Relaxed point defects in TlNa7Cl8 (P4/mmm)

Each is one defect in a periodic cell, named by the atoms that it adds and removes. Nearby atoms may have rearranged, and its site needn't be the most stable one. Unless it was free, the lattice is the bulk crystal's, which may come from another functional.

Na in place of one Cl atom (Cl23Na22Tl3, charge -2), relaxed in r2SCAN+rVV10:
48
Lattice="0 -8.0609 -5.7666 8.0609 0 -5.7666 8.0609 -8.0609 5.7666" pbc="T T T"
Cl 12.068 -12.086 -8.591
Na 10.354 -10.049 -8.484
Na 6.049 -5.778 -8.26
Tl 7.814 -8.362 -8.189
Cl 13.719 -13.943 -6.045
Na 8.018 -11.964 -5.733
Na 11.952 -12.028 -5.729
Na 11.96 -8.061 -5.67
Cl 6.06 -10.099 -5.596
Na 3.987 -4.192 -5.604
Cl 10.084 -10.106 -5.531
Cl 6.194 -5.779 -5.516
Na 8.092 -7.815 -5.393
Cl 10.155 -5.975 -5.398
Na 7.908 -3.555 -5.375
Tl 1.151 -7.665 -4.581
Na 10.023 -14.185 -3.12
Cl 12.056 -12.126 -2.986
Cl 7.984 -12.149 -2.927
Na 6.082 -10.142 -2.852
Na 13.99 -10.052 -2.935
Cl 11.985 -8.084 -2.906
Na 10.047 -10.27 -2.813
Cl 8.161 -8.177 -2.843
Na 5.97 -6.123 -2.814
Na 10.05 -5.997 -2.765
Cl 3.887 -4.204 -2.837
Cl 7.942 -4.298 -2.664
Cl 4.346 -8.171 -2.518
Na 5.645 -2.275 -2.546
Na 1.732 -5.714 -2.239
Cl 10.208 -13.855 -0.594
Cl 13.636 -10.226 -0.279
Na 11.585 -8.164 -0.254
Cl 2.127 -2.329 -0.26
Na 7.951 -12.381 0.031
Cl 9.986 -10.354 -0.041
Cl 5.89 -10.264 0.048
Cl 10.046 -5.868 -0.045
Cl 5.868 -5.904 0.112
Tl 7.911 -8.107 0.168
Na 4.054 -3.97 0.168
Na 14.319 -8.063 0.844
Cl 11.872 -8.153 2.408
Cl 7.945 -11.831 2.843
Na 9.937 -9.995 2.904
Na 5.967 -6.049 2.866
Cl 7.894 -8.017 3.185

Na in place of one Cl atom (Cl23Na22Tl3, charge +1, atomic moments summing to 0.3 μB), relaxed in r2SCAN+rVV10:
48
Lattice="0 -8.0609 -5.7666 8.0609 0 -5.7666 8.0609 -8.0609 5.7666" pbc="T T T"
Na 10.062 -10.148 -8.652
Cl 8.055 -8.077 -8.733
Cl 7.99 -4.112 -8.605
Na 11.987 -12.092 -5.856
Cl 5.458 -5.886 -5.871
Cl 13.942 -14.005 -5.773
Cl 10.033 -10.154 -5.817
Tl 7.909 -7.886 -5.804
Na 8.106 -3.913 -5.771
Cl 6.168 -1.897 -5.761
Cl 5.995 -10.254 -5.712
Na 4.074 -8.276 -5.696
Na 12.039 -8.075 -5.745
Cl 10.207 -5.924 -5.729
Na 4.483 -3.62 -5.089
Na 9.902 -14.407 -3.462
Cl 11.969 -12.195 -3.059
Na 13.988 -14.135 -2.957
Na 10.052 -10.153 -2.999
Na 10.083 -6.058 -2.976
Cl 7.97 -4.108 -2.956
Na 5.98 -10.181 -2.86
Cl 7.992 -8.182 -2.907
Cl 4.001 -8.095 -2.858
Cl 12.018 -8.144 -2.889
Cl 12.09 -4.068 -2.877
Cl 8.172 -12.29 -2.75
Na 13.996 -10.161 -2.811
Na 5.978 -6.112 -2.752
Na 1.966 -2.144 -2.756
Na 6.116 -1.983 -2.782
Na 2.031 -6.056 -2.718
Cl 4.041 -4.061 -2.614
Na 10.707 -13.099 -0.94
Cl 10.147 -5.966 -0.26
Na 12.195 -8.065 -0.086
Na 8.031 -4.083 -0.078
Tl 8.578 -15.59 -0.021
Cl 10.248 -10.592 0.018
Cl 5.798 -10.175 0.014
Tl 8.116 -8.264 -0.014
Na 7.747 -12.027 0.127
Cl 6.006 -6.048 0.077
Na 4.08 -4.078 0.137
Cl 2.137 -2.129 0.052
Cl 11.982 -8.14 2.814
Cl 7.966 -8.213 2.942
Na 5.981 -6.117 2.93

Na in place of one Cl atom (Cl23Na22Tl3, charge -1, atomic moments summing to 0.3 μB), loosely relaxed in r2SCAN+rVV10:
48
Lattice="0 -8.0609 -5.7666 8.0609 0 -5.7666 8.0609 -8.0609 5.7666" pbc="T T T"
Tl 8.341 -8 -8.797
Na 9.962 -10.392 -8.209
Cl 13.872 -14.128 -5.801
Cl 5.95 -10.158 -5.677
Na 7.807 -8.058 -5.709
Na 11.929 -12.163 -5.64
Na 7.897 -12.081 -5.616
Cl 5.919 -5.948 -5.631
Cl 9.958 -10.161 -5.517
Cl 9.949 -5.999 -5.544
Na 7.793 -4.055 -5.548
Na 11.833 -8.06 -5.426
Tl 3.057 -8.075 -4.814
Cl 8.069 -8.105 -3.062
Na 9.935 -14.096 -2.892
Cl 15.862 -11.96 -2.892
Na 5.966 -10.154 -2.923
Na 5.932 -6.013 -2.852
Cl 3.947 -3.999 -2.875
Na 13.875 -14.093 -2.768
Cl 7.886 -12.074 -2.803
Cl 11.933 -12.109 -2.811
Na 9.947 -10.157 -2.752
Na 9.965 -6.071 -2.773
Cl 11.951 -4.034 -2.782
Na 13.894 -10.101 -2.749
Cl 11.947 -8.072 -2.706
Cl 7.926 -4.186 -2.687
Na 5.809 -1.944 -2.741
Na 1.815 -5.515 -2.455
Cl 4.452 -8.11 -2.177
Cl 1.679 -2.364 -0.312
Cl 9.763 -13.804 -0.245
Na 15.842 -8.073 -0.16
Tl 7.727 -8.078 -0.071
Na 11.948 -12.165 0.026
Cl 10.031 -10.156 0.044
Na 7.8 -12.094 0.107
Cl 13.898 -10.112 0.062
Na 11.955 -8.086 0.115
Cl 10.008 -5.964 0.058
Na 3.861 -3.894 0.096
Cl 5.732 -10.313 0.233
Cl 5.744 -5.801 0.255
Na 9.904 -9.983 2.814
Cl 11.841 -8.04 2.826
Cl 7.85 -8.014 2.974
Na 5.879 -6.005 2.989

Tl in place of one Cl atom (Cl23Na21Tl4, charge +2), relaxed in r2SCAN+rVV10:
48
Lattice="0 -8.0609 -5.7666 8.0609 0 -5.7666 8.0609 -8.0609 5.7666" pbc="T T T"
Cl 7.894 -8.187 -8.756
Na 10.03 -10.179 -8.678
Cl 8.079 -4.195 -8.715
Na 12.035 -12.035 -5.9
Na 4.167 -8.419 -5.885
Cl 14.007 -14.005 -5.819
Cl 5.984 -10.352 -5.777
Cl 10.059 -10.108 -5.832
Tl 7.867 -8.019 -5.756
Cl 5.559 -5.836 -5.824
Cl 6.339 -1.769 -5.794
Na 12.031 -8.06 -5.654
Na 8.119 -3.972 -5.657
Cl 10.166 -5.957 -5.491
Tl 2.747 -5.416 -4.947
Na 10.068 -14.11 -3.181
Cl 12.077 -12.113 -3.096
Na 14.129 -10.006 -3.073
Cl 3.797 -7.938 -3.082
Na 13.99 -14.148 -3.023
Na 10.033 -10.157 -3.008
Na 5.97 -10.186 -2.921
Cl 7.932 -8.167 -2.891
Cl 7.984 -4.116 -2.897
Cl 12.066 -4.039 -2.888
Na 5.994 -2.138 -2.914
Cl 8.085 -12.194 -2.838
Cl 12.036 -8.168 -2.799
Na 5.983 -6.08 -2.78
Na 10.069 -6.051 -2.796
Cl 3.974 -4.109 -2.765
Na 1.996 -2.112 -2.835
Na 1.689 -6.34 -2.228
Na 12.631 -11.513 -0.648
Na 7.741 -11.942 -0.081
Cl 5.815 -10.091 -0.085
Cl 10.205 -5.923 -0.083
Tl 8.425 -15.777 -0.029
Cl 10.272 -10.581 0.026
Tl 8.198 -8.18 -0.006
Na 12.174 -7.984 -0.002
Cl 5.967 -6.086 0.034
Na 8.057 -4.112 -0.044
Cl 2.104 -2.159 -0.021
Na 4.045 -4.13 0.112
Cl 8.044 -8.105 2.938
Cl 11.989 -8.094 2.876
Na 5.962 -6.058 2.867

Tl in place of one Cl atom (Cl23Na21Tl4, charge -2, atomic moments summing to 0.8 μB), relaxed in r2SCAN+rVV10:
48
Lattice="0 -8.0609 -5.7666 8.0609 0 -5.7666 8.0609 -8.0609 5.7666" pbc="T T T"
Tl 8.126 -8.09 -11.426
Na 10.266 -10.103 -8.673
Tl 8.06 -8.061 -8.654
Cl 13.95 -13.907 -5.903
Tl 7.991 -8.031 -5.872
Na 12.088 -12.089 -5.769
Na 8.077 -12.049 -5.82
Na 4.03 -8.062 -5.769
Na 11.981 -8.08 -5.834
Na 8.058 -4.031 -5.771
Cl 5.899 -10.316 -5.671
Cl 5.844 -5.804 -5.68
Cl 10.228 -10.274 -5.633
Cl 10.255 -5.885 -5.648
Na 9.996 -14.07 -2.872
Na 13.915 -14.079 -2.864
Cl 4.062 -12.098 -2.86
Cl 8.06 -12.091 -2.885
Cl 12.057 -12.084 -2.91
Na 6.124 -10.113 -2.898
Na 10.125 -10.114 -2.865
Na 14.053 -10.069 -2.89
Cl 4.339 -8.067 -2.883
Cl 12.09 -8.06 -2.886
Na 2.2 -6.036 -2.881
Na 6.132 -6.038 -2.932
Na 10.125 -6.048 -2.887
Cl 8.098 -4.166 -2.868
Cl 4.028 -4.03 -2.885
Na 5.856 -2.026 -2.89
Cl 8.219 -8.132 -2.842
Cl 10.218 -13.867 -0.1
Cl 13.924 -10.236 -0.125
Cl 2.211 -2.256 -0.09
Na 12.058 -12.04 -0.011
Cl 5.905 -10.199 -0.004
Cl 10.193 -10.181 0.004
Tl 8.058 -8.06 -0.003
Cl 5.925 -5.939 -0.009
Cl 10.213 -5.923 -0.002
Na 4.06 -4.081 0.01
Na 8.044 -12.134 0.05
Na 12.198 -8.042 0.061
Cl 7.9 -7.988 2.841
Cl 8.019 -11.953 2.863
Na 9.988 -10.082 2.929
Cl 11.78 -8.054 2.879
Na 5.997 -6.008 2.864

Tl in place of one Cl atom (Cl23Na21Tl4, charge -4), relaxed in r2SCAN+rVV10:
48
Lattice="0 -8.0609 -5.7666 8.0609 0 -5.7666 8.0609 -8.0609 5.7666" pbc="T T T"
Na 10.11 -10.172 -8.681
Tl 8.069 -8.059 -8.652
Cl 12.082 -12.104 -8.584
Cl 13.936 -13.921 -5.96
Na 8.118 -11.979 -5.88
Na 11.963 -8.131 -5.888
Tl 7.708 -7.885 -5.947
Na 12.087 -12.091 -5.769
Na 4.01 -8.062 -5.759
Cl 5.678 -5.6 -5.821
Na 8.055 -4.068 -5.784
Cl 5.894 -10.479 -5.632
Cl 10.243 -10.257 -5.579
Tl 0.385 -8.201 -5.592
Cl 10.35 -6.006 -5.599
Na 6.323 -6.349 -3.263
Cl 12.099 -12.081 -2.956
Na 6.176 -10.088 -2.973
Na 14.065 -14.03 -2.865
Cl 8.057 -12.091 -2.89
Na 14.038 -9.978 -2.859
Cl 4.351 -8.11 -2.905
Cl 12.091 -8.063 -2.882
Na 10.124 -6.161 -2.913
Na 2.05 -5.954 -2.907
Cl 8.095 -4.391 -2.884
Cl 4.032 -4.023 -2.884
Na 6.018 -2.094 -2.864
Na 9.939 -14.098 -2.791
Na 10.205 -10.198 -2.819
Cl 8.392 -8.333 -2.8
Cl 13.871 -10.136 -0.169
Cl 10.197 -13.651 -0.136
Cl 5.953 -6.014 -0.075
Na 4.126 -4.238 -0.141
Cl 5.906 -10.209 -0.035
Tl 8.059 -8.06 -0.001
Cl 10.206 -5.912 0.03
Cl 2.326 -2.504 0.044
Na 7.978 -12.178 0.107
Na 11.999 -11.869 0.141
Cl 10.191 -10.073 0.075
Na 12.238 -8 0.128
Cl 7.714 -7.808 2.8
Na 5.918 -5.926 2.817
Cl 8.019 -11.728 2.865
Cl 11.779 -8.007 2.914
Na 9.799 -9.774 3.253

Tl in place of one Cl atom (Cl23Na21Tl4, charge +1, atomic moments summing to 0.3 μB), loosely relaxed in r2SCAN+rVV10:
48
Lattice="0 -8.0609 -5.7666 8.0609 0 -5.7666 8.0609 -8.0609 5.7666" pbc="T T T"
Na 10.054 -10.159 -8.682
Cl 7.881 -8.197 -8.699
Na 12.073 -12.075 -5.876
Na 4.191 -8.294 -5.908
Cl 13.99 -14 -5.787
Cl 5.964 -10.332 -5.788
Cl 10.154 -10.213 -5.806
Tl 0.315 -7.786 -5.754
Cl 5.95 -5.892 -5.789
Tl 8.02 -8.11 -5.748
Na 12.023 -8.057 -5.723
Na 8.092 -3.977 -5.681
Cl 10.186 -5.942 -5.562
Tl 2.394 -5.625 -5.289
Na 10.155 -14.078 -3.063
Cl 12.131 -12.05 -3.053
Cl 3.84 -7.99 -3.066
Na 14.062 -9.992 -2.968
Na 14.018 -14.123 -2.924
Na 10.052 -10.17 -2.938
Na 5.951 -10.134 -2.927
Cl 7.945 -8.128 -2.876
Na 5.96 -6.059 -2.895
Cl 3.99 -4.113 -2.914
Cl 8.023 -4.088 -2.878
Na 1.985 -2.15 -2.864
Na 5.968 -2.145 -2.917
Cl 8.062 -12.173 -2.825
Cl 15.955 -12.042 -2.757
Cl 12.008 -8.107 -2.829
Na 10.075 -6.032 -2.813
Na 1.707 -6.111 -2.387
Na 12.568 -11.77 -0.427
Cl 5.812 -10.083 -0.072
Na 7.729 -11.939 0.032
Cl 10.194 -10.582 -0.002
Cl 14.266 -9.876 0
Tl 8.21 -8.182 0.002
Na 12.165 -7.993 -0.015
Cl 5.97 -6.069 -0.015
Cl 10.219 -5.924 -0.04
Na 4.059 -4.122 0.015
Na 8.061 -4.108 -0.016
Cl 2.144 -2.187 -0.029
Cl 12.026 -8.142 2.811
Na 5.977 -6.048 2.85
Cl 7.987 -8.063 2.92
Cl 4.023 -4.046 2.859

Tl in place of one Cl atom (Cl23Na21Tl4, charge -1, atomic moments summing to 1.1 μB), loosely relaxed in r2SCAN+rVV10:
48
Lattice="0 -8.0609 -5.7666 8.0609 0 -5.7666 8.0609 -8.0609 5.7666" pbc="T T T"
Na 10.219 -10.218 -8.655
Tl 8.059 -8.061 -8.646
Cl 13.953 -13.957 -5.817
Na 8.07 -12.059 -5.81
Na 12.089 -12.089 -5.769
Na 4.03 -8.061 -5.769
Na 12.059 -8.068 -5.808
Tl 8.023 -8.028 -5.78
Na 8.059 -4.031 -5.769
Cl 5.904 -10.246 -5.712
Cl 10.224 -10.224 -5.721
Cl 5.867 -5.861 -5.728
Cl 10.244 -5.903 -5.714
Na 10.051 -14.065 -2.89
Na 13.96 -13.964 -2.883
Cl 8.059 -12.089 -2.885
Cl 12.049 -12.052 -2.901
Na 6.062 -10.117 -2.885
Na 10.097 -10.097 -2.881
Na 14.057 -10.058 -2.881
Cl 4.17 -8.075 -2.89
Cl 12.089 -8.059 -2.886
Na 6.069 -6.062 -2.915
Na 10.122 -6.057 -2.892
Na 2.139 -5.923 -2.883
Cl 8.079 -4.168 -2.89
Cl 4.029 -4.03 -2.885
Na 5.919 -2.138 -2.887
Na 1.989 -2 -2.853
Cl 8.134 -8.123 -2.806
Cl 10.216 -13.935 -0.059
Cl 13.935 -10.219 -0.058
Na 8.051 -12.124 0.041
Na 12.063 -12.065 -0.019
Cl 5.91 -10.212 -0.002
Cl 10.194 -10.199 0.016
Tl 8.058 -8.061 0.001
Na 12.12 -8.056 0.032
Cl 5.925 -5.923 -0.019
Cl 10.209 -5.909 -0.004
Na 4.057 -4.056 0.018
Cl 2.192 -2.2 -0.043
Tl 0.035 -0.034 0.006
Cl 7.984 -7.996 2.802
Cl 8.039 -11.952 2.885
Cl 11.948 -8.046 2.885
Na 6.02 -6.021 2.878
Cl 4.069 -4.068 2.897

Tl in place of one Cl atom (Cl23Na21Tl4, charge -3, atomic moments summing to 0.4 μB), loosely relaxed in r2SCAN+rVV10:
48
Lattice="0 -8.0609 -5.7666 8.0609 0 -5.7666 8.0609 -8.0609 5.7666" pbc="T T T"
Tl 8.113 -8.124 -11.365
Na 10.153 -10.157 -8.71
Tl 8.06 -8.059 -8.655
Cl 12.095 -12.094 -8.609
Cl 13.906 -13.903 -5.975
Tl 8.005 -7.996 -5.937
Na 12.088 -12.089 -5.769
Na 8.079 -11.938 -5.83
Na 4.027 -8.063 -5.769
Na 11.934 -8.08 -5.833
Na 8.058 -4.031 -5.773
Cl 5.872 -10.319 -5.58
Cl 10.27 -10.276 -5.565
Cl 10.316 -5.87 -5.572
Cl 5.798 -5.792 -5.625
Na 10.012 -14.064 -2.896
Cl 8.059 -12.09 -2.885
Cl 12.083 -12.088 -2.927
Na 6.104 -10.118 -2.87
Na 14.053 -10.02 -2.908
Cl 8.214 -8.207 -2.851
Cl 12.09 -8.06 -2.886
Na 6.117 -6.119 -2.925
Na 10.124 -6.102 -2.864
Na 2.087 -5.965 -2.884
Cl 4.03 -4.029 -2.885
Na 5.976 -2.096 -2.893
Na 14.026 -14.026 -2.829
Na 10.132 -10.133 -2.849
Cl 4.314 -8.089 -2.848
Cl 8.091 -4.325 -2.836
Cl 10.247 -13.859 -0.189
Cl 13.864 -10.254 -0.2
Cl 2.257 -2.274 -0.147
Na 12.036 -12.037 0.007
Cl 5.912 -10.202 -0.007
Cl 10.185 -10.177 -0.006
Tl 8.059 -8.061 0.012
Cl 5.936 -5.94 0.002
Cl 10.205 -5.919 0.003
Na 4.085 -4.085 -0.008
Na 8.041 -12.246 0.061
Na 12.249 -8.042 0.064
Cl 8.028 -11.795 2.83
Cl 11.805 -8.03 2.846
Cl 7.904 -7.913 2.842
Na 5.982 -5.983 2.842
Na 10.003 -10.002 2.922

Tl in place of one Na atom (Cl24Na20Tl4, charge +2), loosely relaxed in r2SCAN+rVV10:
48
Lattice="0 -8.0609 -5.7666 8.0609 0 -5.7666 8.0609 -8.0609 5.7666" pbc="T T T"
Tl 8.06 -8.064 -11.524
Cl 8.054 -8.063 -8.799
Cl 8.059 -4.035 -8.652
Na 10.141 -10.145 -8.613
Na 12.101 -12.102 -5.866
Cl 14.063 -14.061 -5.768
Tl 8.097 -8.1 -5.829
Na 12.088 -8.062 -5.767
Cl 5.922 -5.921 -5.754
Tl 4.03 -4.034 -5.767
Cl 6.001 -2.071 -5.77
Cl 5.929 -10.217 -5.746
Cl 10.199 -10.199 -5.745
Na 4.08 -8.166 -5.746
Cl 10.216 -5.932 -5.744
Na 8.165 -4.084 -5.745
Na 10.093 -14.077 -3.007
Na 14.074 -10.098 -3.009
Na 14.087 -14.094 -2.939
Cl 8.079 -12.114 -2.862
Na 6.006 -10.115 -2.883
Na 10.069 -10.074 -2.949
Cl 8.061 -8.063 -2.886
Cl 12.112 -8.083 -2.859
Cl 4.01 -8.043 -2.911
Na 10.116 -6.005 -2.884
Cl 4.024 -4.028 -2.926
Cl 8.041 -4.017 -2.908
Cl 4.029 -0.004 -2.885
Cl 12.096 -12.101 -2.846
Na 6.049 -6.055 -2.821
Na 2.047 -6.033 -2.763
Na 6.029 -2.057 -2.766
Na 2.033 -2.043 -2.835
Cl 10.122 -14.061 -0.007
Na 7.959 -12.047 -0.027
Cl 5.906 -10.194 -0.023
Cl 10.199 -10.205 -0.016
Tl 8.024 -8.026 0.047
Na 12.045 -7.96 -0.024
Cl 5.921 -5.926 -0.024
Cl 10.192 -5.907 -0.022
Na 8.059 -4.029 -0.001
Cl 2.058 -2.065 -0.006
Na 4.021 -4.022 0.099
Na 5.978 -5.979 2.845
Cl 4.031 -4.031 2.883
Cl 8.068 -8.07 3.027

Tl in place of one Na atom (Cl24Na20Tl4, charge +1, atomic moments summing to 0.9 μB), relaxed in r2SCAN+rVV10:
48
Lattice="0 -8.0609 -5.7666 8.0609 0 -5.7666 8.0609 -8.0609 5.7666" pbc="T T T"
Cl 8.054 -8.056 -8.757
Na 10.136 -10.138 -8.613
Na 12.135 -12.134 -5.851
Cl 14.048 -14.05 -5.79
Cl 10.257 -10.261 -5.761
Tl 8.161 -8.164 -5.802
Na 4.072 -8.128 -5.751
Na 12.089 -8.062 -5.768
Cl 6.075 -6.076 -5.756
Tl 4.029 -4.035 -5.769
Cl 6.084 -1.986 -5.769
Tl 8.06 -0.003 -5.769
Cl 5.92 -10.202 -5.728
Cl 10.201 -5.921 -5.728
Na 8.124 -4.076 -5.746
Na 10.118 -14.07 -2.985
Cl 12.105 -12.109 -3.033
Na 14.07 -10.122 -2.985
Na 14.078 -14.081 -2.917
Cl 8.076 -12.114 -2.884
Na 6.006 -10.116 -2.884
Na 10.094 -10.102 -2.926
Cl 8.061 -8.063 -2.885
Cl 12.11 -8.082 -2.882
Cl 4.009 -8.046 -2.889
Na 10.116 -6.006 -2.884
Cl 0 -4.034 -2.885
Cl 8.043 -4.014 -2.886
Na 2.045 -2.05 -2.855
Cl 4.03 -0.004 -2.887
Na 2.053 -6.006 -2.785
Na 6.023 -6.03 -2.844
Na 6.006 -2.056 -2.783
Cl 4.017 -4.02 -2.737
Cl 10.036 -14.145 -0.003
Na 7.999 -12.05 -0.022
Cl 5.921 -10.204 -0.041
Cl 10.046 -10.052 -0.016
Tl 7.958 -7.963 0.029
Na 12.048 -8.004 -0.025
Cl 5.863 -5.867 -0.009
Cl 10.202 -5.924 -0.041
Na 8.058 -4.031 -0.002
Cl 2.072 -2.079 0.018
Na 3.99 -3.989 0.083
Na 5.986 -5.989 2.845
Cl 4.031 -4.032 2.882
Cl 8.069 -8.073 2.987
